Relaxed structures from a DFT study of Ti(OiPr)4 adsorbed on Ge(100)-(2×1), with one H on each dimer atom

They can include metastable forms and reference structures, such as a clean host or a free molecule. Learned potentials proposed many of the starting structures, and made any amorphous part.

A slab (C12Ge112H76O4Ti), relaxed in r2SCAN+rVV10 with the first 64 atoms held:
205
Lattice="15.9997 0 0 0 15.9997 0 0 0 35" pbc="T T F"
H 0.803 2 5
H 3.196 2 5
H 4.803 2 5
H 7.196 2 5
H 8.803 2 5
H 11.196 2 5
H 12.803 2 5
H 15.196 2 5
H 0.8 6 5.007
H 3.2 6 5.007
H 4.8 6 5.007
H 7.2 6 5.007
H 8.8 6 5.007
H 11.2 6 5.007
H 12.8 6 5.007
H 15.2 6 5.007
H 0.803 10 5
H 3.196 10 5
H 4.803 10 5
H 7.196 10 5
H 8.803 10 5
H 11.196 10 5
H 12.803 10 5
H 15.196 10 5
H 0.8 14 5.007
H 3.2 14 5.007
H 4.8 14 5.007
H 7.2 14 5.007
H 8.8 14 5.007
H 11.2 14 5.007
H 12.8 14 5.007
H 15.2 14 5.007
Ge 2 2 5.937
Ge 6 2 5.937
Ge 10 2 5.937
Ge 14 2 5.937
Ge 2 6 5.937
Ge 6 6 5.937
Ge 10 6 5.937
Ge 14 6 5.937
Ge 2 10 5.937
Ge 6 10 5.937
Ge 10 10 5.937
Ge 14 10 5.937
Ge 2 14 5.937
Ge 6 14 5.937
Ge 10 14 5.937
Ge 14 14 5.937
Ge 2 0 7.352
Ge 6 0 7.352
Ge 10 0 7.352
Ge 14 0 7.352
Ge 2 4 7.352
Ge 6 4 7.352
Ge 10 4 7.352
Ge 14 4 7.352
Ge 2 8 7.352
Ge 6 8 7.352
Ge 10 8 7.352
Ge 14 8 7.352
Ge 2 12 7.352
Ge 6 12 7.352
Ge 10 12 7.352
Ge 14 12 7.352
Ge 0 0.033 8.758
Ge 4.001 0.031 8.761
Ge 7.999 0.032 8.763
Ge 12.001 0.033 8.759
Ge 0 3.968 8.759
Ge 4 3.967 8.761
Ge 7.999 3.966 8.762
Ge 12 3.969 8.759
Ge -0.002 8.033 8.757
Ge 4.001 8.032 8.76
Ge 8 8.031 8.761
Ge 12 8.031 8.759
Ge 0 11.97 8.757
Ge 4 11.97 8.759
Ge 8 11.973 8.761
Ge 12 11.968 8.758
Ge 4 6 10.086
Ge 7.998 5.998 10.088
Ge 11.997 6 10.087
Ge 15.994 6.002 10.081
Ge 0.005 14.001 10.081
Ge 4.004 14 10.089
Ge 7.999 14.003 10.094
Ge 12.002 14 10.082
Ge 0.003 2 10.257
Ge 4.002 2 10.261
Ge 7.996 1.999 10.265
Ge 11.999 2.001 10.257
Ge 4.001 10.002 10.255
Ge 8.001 10.002 10.255
Ge 12 9.999 10.255
Ge 15.997 10.002 10.251
Ge 1.994 6.007 11.44
Ge 13.997 5.999 11.449
Ge 2.002 14.006 11.446
Ge 10.007 14.004 11.448
Ge 14.005 13.995 11.441
Ge 5.998 5.996 11.454
Ge 9.997 5.999 11.452
Ge 5.999 14.003 11.462
Ge 2.002 1.996 11.721
Ge 5.996 1.995 11.734
Ge 10.001 1.998 11.721
Ge 14.001 2.001 11.715
Ge 1.995 10.007 11.708
Ge 6.003 10.007 11.717
Ge 10.002 10.001 11.716
Ge 14 10.001 11.716
Ge 1.991 4.124 12.994
Ge 5.993 4.117 13.024
Ge 9.996 4.116 13.012
Ge 13.997 4.117 13.01
Ge 1.991 7.893 12.995
Ge 6.002 7.889 13.001
Ge 9.998 7.884 13.008
Ge 13.997 7.883 13.006
Ge 2.002 12.121 12.996
Ge 6.002 12.116 13.02
Ge 10.001 12.119 13.002
Ge 14.004 12.117 13.006
Ge 2.015 15.879 13.018
Ge 5.993 15.879 13.033
Ge 10.002 15.883 13.013
Ge 14.01 15.879 12.994
Ge -0.001 4.756 14.266
Ge 3.98 4.783 14.253
Ge 7.998 4.756 14.275
Ge 11.997 4.753 14.271
Ge 11.998 7.249 14.269
Ge -0.001 7.251 14.265
Ge 3.994 7.271 14.251
Ge 7.997 7.252 14.269
Ge 3.993 12.745 14.269
Ge 8.01 12.75 14.274
Ge 0.006 12.752 14.264
Ge 12.001 12.75 14.263
Ge 0.005 15.248 14.264
Ge 4.001 15.237 14.304
Ge 8.002 15.238 14.265
Ge 12.015 15.245 14.255
H 0.008 4.22 15.709
H 8.01 4.229 15.721
H 11.999 4.221 15.716
H 3.932 4.294 15.707
H 0.002 7.788 15.708
H 3.992 7.798 15.698
H 7.996 7.789 15.712
H 11.999 7.784 15.712
H 0.008 12.215 15.706
H 3.954 12.169 15.693
H 8.048 12.2 15.708
H 12 12.222 15.71
H 3.981 15.759 15.744
H 8.02 15.787 15.692
H 12.063 15.775 15.699
H 15.993 15.781 15.708
H 5.609 2.931 16.284
H 9.175 1.721 16.461
H 10.916 1.722 16.798
H 10.02 15.413 16.907
H 3.531 1.803 17.011
H 5.981 12.211 16.977
O 6.112 1.137 17.066
C 9.93 1.533 17.229
C 5.583 2.435 17.264
O 6.208 14.202 17.286
C 9.833 0.106 17.742
C 4.144 2.333 17.742
C 6.01 12.905 17.829
H 7.484 3.246 17.889
H 3.715 3.324 17.9
H 3.869 13.155 17.894
H 9.771 2.237 18.049
Ti 6.741 15.767 18.064
C 6.449 3.224 18.232
H 8.12 12.611 18.192
O 8.532 15.848 18.221
H 6.091 4.252 18.319
H 11.854 15.957 18.481
C 4.678 12.848 18.558
H 4.111 1.784 18.687
C 7.175 12.521 18.729
C 10.834 15.821 18.847
H 4.474 11.834 18.91
H 7.07 11.493 19.081
H 6.419 2.762 19.223
H 10.726 14.796 19.204
H 4.694 13.523 19.417
H 7.211 13.179 19.603
H 10.672 0.503 19.685
O 6.046 15.846 19.715
H 7.783 1.322 21.145
H 8.319 15.64 21.07
C 6.174 15.891 21.121
H 5.28 1.841 21.326
H 4.119 0.504 21.36
C 7.581 0.312 21.509
H 5.988 14.873 21.495
C 5.112 0.822 21.681
H 7.697 0.303 22.595
H 5.142 0.826 22.772

A slab (C12Ge112H76O4Ti), relaxed in r2SCAN+rVV10 with the first 64 atoms held:
205
Lattice="15.9997 0 0 0 15.9997 0 0 0 35" pbc="T T F"
H 0.803 2 5
H 3.196 2 5
H 4.803 2 5
H 7.196 2 5
H 8.803 2 5
H 11.196 2 5
H 12.803 2 5
H 15.196 2 5
H 0.8 6 5.007
H 3.2 6 5.007
H 4.8 6 5.007
H 7.2 6 5.007
H 8.8 6 5.007
H 11.2 6 5.007
H 12.8 6 5.007
H 15.2 6 5.007
H 0.803 10 5
H 3.196 10 5
H 4.803 10 5
H 7.196 10 5
H 8.803 10 5
H 11.196 10 5
H 12.803 10 5
H 15.196 10 5
H 0.8 14 5.007
H 3.2 14 5.007
H 4.8 14 5.007
H 7.2 14 5.007
H 8.8 14 5.007
H 11.2 14 5.007
H 12.8 14 5.007
H 15.2 14 5.007
Ge 2 2 5.937
Ge 6 2 5.937
Ge 10 2 5.937
Ge 14 2 5.937
Ge 2 6 5.937
Ge 6 6 5.937
Ge 10 6 5.937
Ge 14 6 5.937
Ge 2 10 5.937
Ge 6 10 5.937
Ge 10 10 5.937
Ge 14 10 5.937
Ge 2 14 5.937
Ge 6 14 5.937
Ge 10 14 5.937
Ge 14 14 5.937
Ge 2 0 7.352
Ge 6 0 7.352
Ge 10 0 7.352
Ge 14 0 7.352
Ge 2 4 7.352
Ge 6 4 7.352
Ge 10 4 7.352
Ge 14 4 7.352
Ge 2 8 7.352
Ge 6 8 7.352
Ge 10 8 7.352
Ge 14 8 7.352
Ge 2 12 7.352
Ge 6 12 7.352
Ge 10 12 7.352
Ge 14 12 7.352
Ge 0 0.032 8.759
Ge 4.001 0.03 8.762
Ge 7.999 0.031 8.761
Ge 12.001 0.033 8.757
Ge 0 3.968 8.759
Ge 4.001 3.966 8.762
Ge 7.999 3.966 8.761
Ge 12 3.968 8.759
Ge 0 8.031 8.759
Ge 4 8.032 8.76
Ge 7.999 8.031 8.76
Ge 12.001 8.031 8.758
Ge 0 11.968 8.758
Ge 4.001 11.971 8.761
Ge 7.999 11.97 8.76
Ge 12 11.968 8.757
Ge 0 6 10.085
Ge 4.001 5.999 10.086
Ge 8 5.999 10.086
Ge 12.001 6 10.084
Ge -0.001 13.999 10.082
Ge 4.005 14.001 10.094
Ge 7.996 14 10.09
Ge 12 14.001 10.079
Ge 0.001 2 10.257
Ge 4.004 1.997 10.262
Ge 7.998 1.998 10.261
Ge 11.998 2 10.257
Ge 0 9.999 10.255
Ge 4 10.002 10.257
Ge 7.999 10.001 10.256
Ge 12.002 9.999 10.253
Ge 2 6 11.448
Ge 10.001 6.001 11.446
Ge 14 6 11.449
Ge 1.996 13.999 11.445
Ge 10.003 14.004 11.44
Ge 13.998 13.999 11.442
Ge 6 5.998 11.45
Ge 6.002 14.005 11.466
Ge 2 1.997 11.719
Ge 6.002 1.99 11.733
Ge 9.999 1.995 11.72
Ge 13.999 2 11.716
Ge 1.998 10.002 11.717
Ge 5.999 10.005 11.72
Ge 10.003 10.002 11.711
Ge 14 10.001 11.717
Ge 2 4.117 13.006
Ge 6.002 4.115 13.013
Ge 10.002 4.118 13.003
Ge 14 4.117 13.008
Ge 1.999 7.884 13.007
Ge 6 7.885 13.004
Ge 10.003 7.886 13.002
Ge 14 7.883 13.007
Ge 2.002 12.12 13.006
Ge 6.001 12.116 13.021
Ge 10.001 12.12 12.991
Ge 13.999 12.119 13.004
Ge 2.003 15.878 13.005
Ge 6.007 15.878 13.043
Ge 9.991 15.876 13.009
Ge 13.995 15.88 13
Ge 0.001 4.752 14.268
Ge 3.999 4.756 14.266
Ge 8.006 4.763 14.262
Ge 11.999 4.753 14.268
Ge 0.001 7.248 14.269
Ge 12 7.249 14.267
Ge 4 7.251 14.266
Ge 8.002 7.256 14.262
Ge 3.996 12.748 14.278
Ge 8.013 12.747 14.264
Ge 11.996 12.751 14.261
Ge 15.998 12.752 14.266
Ge 3.993 15.24 14.277
Ge 8.01 15.239 14.301
Ge 11.996 15.246 14.263
Ge 15.995 15.25 14.259
H 0.003 4.216 15.712
H 3.99 4.228 15.711
H 8.019 4.244 15.709
H 11.997 4.219 15.711
H 0.001 7.782 15.712
H 4.001 7.785 15.711
H 8.002 7.788 15.707
H 11.998 7.784 15.71
H 3.96 12.186 15.707
H 8.064 12.168 15.684
H 11.993 12.213 15.703
H 15.99 12.21 15.706
H 3.957 15.79 15.707
H 8.045 15.762 15.74
H 12.002 15.78 15.707
H 15.977 15.804 15.695
H 6.222 2.513 16.248
H 6.129 11.807 16.931
H 2.191 13.682 16.976
H 2.129 0.151 17.115
O 6.028 0.702 17.138
H 8.382 1.915 17.298
C 6.23 2.096 17.267
O 5.88 13.78 17.322
H 4.132 2.484 17.603
H 0.61 14.219 17.567
C 6.088 12.463 17.812
C 1.674 14.171 17.805
C 7.586 2.351 17.904
H 8.227 12.736 17.912
H 7.773 3.422 18.006
C 2.24 15.56 18.038
C 5.094 2.721 18.061
H 5.201 3.807 18.104
H 3.981 12.113 18.144
Ti 5.391 15.335 18.139
O 3.615 15.463 18.323
C 7.414 12.389 18.551
C 4.923 12.03 18.688
H 1.805 13.559 18.701
H 0.483 0.428 18.939
H 7.616 1.893 18.896
H 7.627 11.362 18.858
H 5.048 10.995 19.014
H 5.096 2.333 19.084
C 1.54 0.29 19.171
H 1.992 1.271 19.329
H 7.381 13.023 19.44
H 4.865 12.664 19.578
O 6.11 15.384 19.784
H 1.622 15.717 20.097
H 4.121 0.492 21.213
H 3.972 14.732 21.229
C 6.008 15.455 21.19
H 7.879 0.52 21.343
H 6.446 1.561 21.315
H 6.424 14.518 21.589
C 4.554 15.571 21.612
C 6.85 0.618 21.69
H 4.471 15.588 22.7
H 6.85 0.651 22.781

A slab (C12Ge112H76O4Ti), relaxed in r2SCAN+rVV10 with the first 64 atoms held:
205
Lattice="15.9997 0 0 0 15.9997 0 0 0 35" pbc="T T F"
H 0.803 2 5
H 3.196 2 5
H 4.803 2 5
H 7.196 2 5
H 8.803 2 5
H 11.196 2 5
H 12.803 2 5
H 15.196 2 5
H 0.8 6 5.007
H 3.2 6 5.007
H 4.8 6 5.007
H 7.2 6 5.007
H 8.8 6 5.007
H 11.2 6 5.007
H 12.8 6 5.007
H 15.2 6 5.007
H 0.803 10 5
H 3.196 10 5
H 4.803 10 5
H 7.196 10 5
H 8.803 10 5
H 11.196 10 5
H 12.803 10 5
H 15.196 10 5
H 0.8 14 5.007
H 3.2 14 5.007
H 4.8 14 5.007
H 7.2 14 5.007
H 8.8 14 5.007
H 11.2 14 5.007
H 12.8 14 5.007
H 15.2 14 5.007
Ge 2 2 5.937
Ge 6 2 5.937
Ge 10 2 5.937
Ge 14 2 5.937
Ge 2 6 5.937
Ge 6 6 5.937
Ge 10 6 5.937
Ge 14 6 5.937
Ge 2 10 5.937
Ge 6 10 5.937
Ge 10 10 5.937
Ge 14 10 5.937
Ge 2 14 5.937
Ge 6 14 5.937
Ge 10 14 5.937
Ge 14 14 5.937
Ge 2 0 7.352
Ge 6 0 7.352
Ge 10 0 7.352
Ge 14 0 7.352
Ge 2 4 7.352
Ge 6 4 7.352
Ge 10 4 7.352
Ge 14 4 7.352
Ge 2 8 7.352
Ge 6 8 7.352
Ge 10 8 7.352
Ge 14 8 7.352
Ge 2 12 7.352
Ge 6 12 7.352
Ge 10 12 7.352
Ge 14 12 7.352
Ge -0.001 0.034 8.757
Ge 4.002 0.03 8.762
Ge 7.998 0.03 8.762
Ge 12.001 0.033 8.757
Ge 0 3.969 8.759
Ge 4.001 3.968 8.761
Ge 7.999 3.968 8.761
Ge 12 3.97 8.758
Ge 0 8.03 8.759
Ge 4.001 8.033 8.761
Ge 7.999 8.033 8.761
Ge 12 8.032 8.759
Ge -0.001 11.965 8.756
Ge 4.002 11.97 8.761
Ge 7.998 11.971 8.762
Ge 12.001 11.967 8.757
Ge 0.002 5.999 10.087
Ge 4.001 6 10.087
Ge 7.999 6 10.087
Ge 12 6.001 10.086
Ge 4.007 13.999 10.092
Ge 7.992 14.001 10.094
Ge 12.002 13.999 10.078
Ge 15.996 13.999 10.074
Ge 0.001 2.002 10.254
Ge 4.002 1.999 10.259
Ge 7.996 1.999 10.26
Ge 12.001 2.002 10.253
Ge -0.001 9.997 10.254
Ge 4.003 10.002 10.26
Ge 7.998 10.002 10.26
Ge 12 10 10.257
Ge 10 6.002 11.45
Ge 14 6 11.449
Ge 1.993 14 11.431
Ge 10.004 13.999 11.437
Ge 14.001 13.997 11.441
Ge 2.002 5.999 11.452
Ge 6 5.999 11.453
Ge 5.998 14 11.475
Ge 2 1.997 11.716
Ge 5.998 1.992 11.729
Ge 10.002 2.001 11.713
Ge 14.001 2 11.714
Ge 1.998 9.999 11.713
Ge 6.001 10.009 11.73
Ge 10.001 10.005 11.719
Ge 14 10.001 11.718
Ge 2.001 4.114 13.01
Ge 6.001 4.115 13.012
Ge 10.002 4.117 13.006
Ge 14.001 4.116 13.008
Ge 2 7.884 13.009
Ge 6 7.884 13.01
Ge 10.001 7.886 13.008
Ge 14 7.883 13.008
Ge 2 12.12 12.986
Ge 6.001 12.118 13.043
Ge 9.996 12.126 13.001
Ge 14.001 12.119 13.007
Ge 2.002 15.875 12.993
Ge 5.993 15.884 13.041
Ge 10.001 15.881 12.991
Ge 14.005 15.88 12.997
Ge 0.001 4.752 14.269
Ge 4.001 4.751 14.273
Ge 8.003 4.755 14.268
Ge 12.001 4.752 14.269
Ge 0.001 7.247 14.269
Ge 4 7.249 14.272
Ge 12 7.248 14.269
Ge 8.001 7.251 14.269
Ge 3.98 12.749 14.272
Ge 0.006 12.752 14.259
Ge 8.014 12.762 14.288
Ge 11.998 12.755 14.261
Ge 0.005 15.247 14.258
Ge 3.979 15.239 14.282
Ge 8.015 15.26 14.272
Ge 12.003 15.251 14.251
H 0 4.217 15.713
H 4.003 4.215 15.718
H 8.011 4.226 15.713
H 11.999 4.216 15.712
H 0 7.782 15.713
H 4.001 7.786 15.716
H 8.001 7.785 15.714
H 12.001 7.782 15.713
H 0.012 12.216 15.702
H 3.9 12.195 15.696
H 8.076 12.221 15.722
H 11.994 12.223 15.706
H 0.005 15.784 15.701
H 3.908 15.761 15.719
H 8.066 15.823 15.696
H 12.018 15.798 15.688
H 5.491 1.598 16.259
H 5.72 11.071 16.737
H 9.915 14.409 16.684
H 7.786 1.855 17.135
C 5.707 1.297 17.297
O 5.949 12.996 17.33
O 5.968 15.911 17.272
H 9.813 0.671 17.666
C 5.816 11.629 17.681
H 3.625 1.009 17.788
C 6.931 2.056 17.781
H 6.743 3.132 17.78
H 7.948 11.297 17.817
C 9.8 14.513 17.776
H 3.682 11.808 17.964
H 11.397 15.952 17.995
H 4.236 2.634 18.146
H 10.124 12.41 18.139
O 8.426 14.432 18.068
Ti 6.639 14.474 18.135
C 4.484 1.571 18.156
H 11.594 13.394 18.196
C 10.329 15.872 18.201
C 7.051 11.133 18.416
C 4.553 11.438 18.505
C 10.533 13.37 18.454
H 6.968 10.066 18.633
H 4.398 10.382 18.735
H 7.184 1.747 18.8
H 4.68 1.265 19.186
H 10.17 0.012 19.273
H 7.166 11.668 19.364
H 4.637 11.994 19.442
H 10.437 13.452 19.539
O 6.143 14.486 19.86
H 8.289 13.492 21.066
H 8.407 15.256 21.083
C 6.394 14.512 21.247
H 6.291 0.656 21.418
C 7.884 14.4 21.516
H 4.73 15.838 21.605
H 5.884 13.64 21.681
C 5.794 15.777 21.836
H 8.081 14.377 22.589
H 5.917 15.793 22.921

A slab (C12Ge112H76O4Ti), relaxed in r2SCAN+rVV10 with the first 64 atoms held:
205
Lattice="15.9997 0 0 0 15.9997 0 0 0 35" pbc="T T F"
H 0.803 2 5
H 3.196 2 5
H 4.803 2 5
H 7.196 2 5
H 8.803 2 5
H 11.196 2 5
H 12.803 2 5
H 15.196 2 5
H 0.8 6 5.007
H 3.2 6 5.007
H 4.8 6 5.007
H 7.2 6 5.007
H 8.8 6 5.007
H 11.2 6 5.007
H 12.8 6 5.007
H 15.2 6 5.007
H 0.803 10 5
H 3.196 10 5
H 4.803 10 5
H 7.196 10 5
H 8.803 10 5
H 11.196 10 5
H 12.803 10 5
H 15.196 10 5
H 0.8 14 5.007
H 3.2 14 5.007
H 4.8 14 5.007
H 7.2 14 5.007
H 8.8 14 5.007
H 11.2 14 5.007
H 12.8 14 5.007
H 15.2 14 5.007
Ge 2 2 5.937
Ge 6 2 5.937
Ge 10 2 5.937
Ge 14 2 5.937
Ge 2 6 5.937
Ge 6 6 5.937
Ge 10 6 5.937
Ge 14 6 5.937
Ge 2 10 5.937
Ge 6 10 5.937
Ge 10 10 5.937
Ge 14 10 5.937
Ge 2 14 5.937
Ge 6 14 5.937
Ge 10 14 5.937
Ge 14 14 5.937
Ge 2 0 7.352
Ge 6 0 7.352
Ge 10 0 7.352
Ge 14 0 7.352
Ge 2 4 7.352
Ge 6 4 7.352
Ge 10 4 7.352
Ge 14 4 7.352
Ge 2 8 7.352
Ge 6 8 7.352
Ge 10 8 7.352
Ge 14 8 7.352
Ge 2 12 7.352
Ge 6 12 7.352
Ge 10 12 7.352
Ge 14 12 7.352
Ge 0.001 0.033 8.759
Ge 4 0.032 8.759
Ge 8 0.03 8.76
Ge 12 0.031 8.761
Ge 0 3.969 8.76
Ge 3.999 3.967 8.758
Ge 8 3.969 8.759
Ge 12 3.969 8.76
Ge 0 8.03 8.761
Ge 4 8.031 8.759
Ge 8 8.033 8.76
Ge 12 8.032 8.76
Ge 0 11.967 8.76
Ge 4 11.968 8.759
Ge 8.001 11.968 8.761
Ge 12 11.967 8.761
Ge -0.002 5.999 10.088
Ge 4 5.998 10.082
Ge 8 6.001 10.084
Ge 12.001 6.001 10.086
Ge 0.001 14 10.084
Ge 3.999 14 10.084
Ge 8.002 13.998 10.088
Ge 11.998 13.998 10.088
Ge 0 2.001 10.257
Ge 4 2 10.255
Ge 7.999 1.999 10.254
Ge 12.001 2 10.256
Ge -0.001 9.998 10.259
Ge 4 10 10.256
Ge 8.002 10 10.26
Ge 11.998 10 10.261
Ge 2.002 5.999 11.447
Ge 5.998 5.997 11.443
Ge 9.999 6.003 11.446
Ge 2 14 11.449
Ge 5.999 14.001 11.447
Ge 14.001 14.002 11.447
Ge 13.999 5.997 11.453
Ge 10 13.995 11.457
Ge 2.001 2.001 11.718
Ge 5.999 2.002 11.716
Ge 9.999 2.002 11.714
Ge 14.001 2.005 11.719
Ge 2.001 9.999 11.719
Ge 6 9.997 11.718
Ge 10 9.997 11.729
Ge 13.999 9.995 11.722
Ge 2.002 4.118 13.007
Ge 6.005 4.118 13.007
Ge 10.001 4.119 12.997
Ge 13.991 4.117 13.017
Ge 2.002 7.88 13.007
Ge 6.004 7.877 13
Ge 10 7.877 13.017
Ge 13.992 7.877 13.014
Ge 2.001 12.117 13.009
Ge 5.998 12.118 13.004
Ge 9.999 12.114 13.026
Ge 14.004 12.118 13.003
Ge 2 15.883 13.008
Ge 5.998 15.885 13.004
Ge 9.999 15.886 13.007
Ge 14.002 15.885 13.005
Ge 8.007 4.744 14.269
Ge 11.986 4.737 14.28
Ge 0.001 4.751 14.267
Ge 4.004 4.752 14.267
Ge 0.001 7.247 14.265
Ge 4.005 7.247 14.266
Ge 7.996 7.241 14.27
Ge 11.996 7.233 14.282
Ge 0 12.753 14.269
Ge 4.001 12.753 14.268
Ge 7.99 12.76 14.271
Ge 12.01 12.763 14.268
Ge 0 15.249 14.269
Ge 4.001 15.248 14.268
Ge 7.998 15.255 14.267
Ge 12.002 15.258 14.266
H 0.015 4.215 15.71
H 4.004 4.218 15.711
H 8.013 4.174 15.695
H 11.962 4.174 15.706
H 0.012 7.79 15.704
H 4.008 7.782 15.709
H 7.97 7.808 15.694
H 12.006 7.783 15.716
H 4.003 12.217 15.711
H 7.964 12.239 15.718
H 12.042 12.244 15.717
H 15.996 12.217 15.711
H -0.001 15.784 15.712
H 4.002 15.784 15.711
H 7.996 15.789 15.71
H 12.004 15.789 15.71
H 9.892 9.284 16.136
H 10.068 11.028 16.399
H 13.842 5.736 16.525
C 9.993 10.06 16.897
H 7.379 5.95 17.112
H 12.112 9.816 17.116
H 9.091 10.056 17.515
C 13.611 5.793 17.603
O 12.21 5.885 17.72
O 9.303 6.278 17.657
H 13.922 7.93 17.674
H 13.591 3.648 17.827
C 11.217 9.808 17.758
C 7.946 6.11 18.04
H 15.368 6.972 18.041
H 7.533 8.228 18.049
H 15.164 4.395 18.159
C 14.285 7.03 18.173
C 14.084 4.513 18.27
H 8.197 4 18.402
O 11.135 8.532 18.352
H 11.506 11.845 18.409
Ti 10.839 6.772 18.496
C 7.423 7.369 18.712
C 11.383 10.853 18.848
C 7.805 4.878 18.918
H 6.367 7.26 18.966
H 6.756 4.699 19.161
H 14.071 7.116 19.241
H 13.842 4.541 19.335
H 12.258 10.632 19.46
H 10.5 10.866 19.491
H 7.982 7.566 19.631
H 8.364 5.013 19.846
O 10.721 6.382 20.25
H 12.565 8.14 21.094
H 10.08 8.76 21.268
H 13.07 6.479 21.462
C 10.942 6.814 21.578
C 12.38 7.277 21.739
H 8.925 7.541 21.84
C 9.948 7.906 21.937
H 10.771 5.944 22.225
H 12.581 7.566 22.772
H 10.097 8.242 22.965

The free adsorbate (C12H28O4Ti), relaxed in r2SCAN+rVV10:
45
C12H28O4Ti
Ti -0.226 -0.27 -0.749
C 0.687 0.144 2.684
C -0.758 -0.141 2.312
C -1.719 0.88 2.897
O -0.91 -0.16 0.909
H 1.354 -0.589 2.229
H 0.976 1.134 2.324
H 0.817 0.116 3.767
H -1.033 -1.14 2.682
H -1.461 1.881 2.544
H -2.742 0.659 2.592
H -1.67 0.874 3.987
C 2.943 1.403 -1.622
C 2.87 -0.014 -1.08
C 3.851 -0.248 0.057
O 1.567 -0.287 -0.618
H 2.198 1.55 -2.405
H 2.745 2.117 -0.819
H 3.932 1.609 -2.034
H 3.089 -0.721 -1.892
H 3.759 -1.267 0.436
H 4.877 -0.093 -0.282
H 3.646 0.445 0.875
C -0.574 3.298 -0.792
C -1.413 2.375 -1.66
C -2.824 2.207 -1.123
O -0.789 1.11 -1.769
H -1.021 4.293 -0.736
H -0.507 2.893 0.222
H 0.435 3.392 -1.195
H -1.461 2.787 -2.677
H -2.788 1.791 -0.113
H -3.394 1.528 -1.757
H -3.342 3.168 -1.086
C -2.29 -3.324 -0.437
C -0.943 -3.152 -1.12
C 0.211 -3.571 -0.221
O -0.791 -1.808 -1.53
H -2.454 -4.367 -0.157
H -3.095 -3.01 -1.1
H -2.327 -2.71 0.466
H -0.922 -3.764 -2.032
H 0.138 -4.629 0.039
H 1.166 -3.398 -0.718
H 0.195 -2.989 0.705
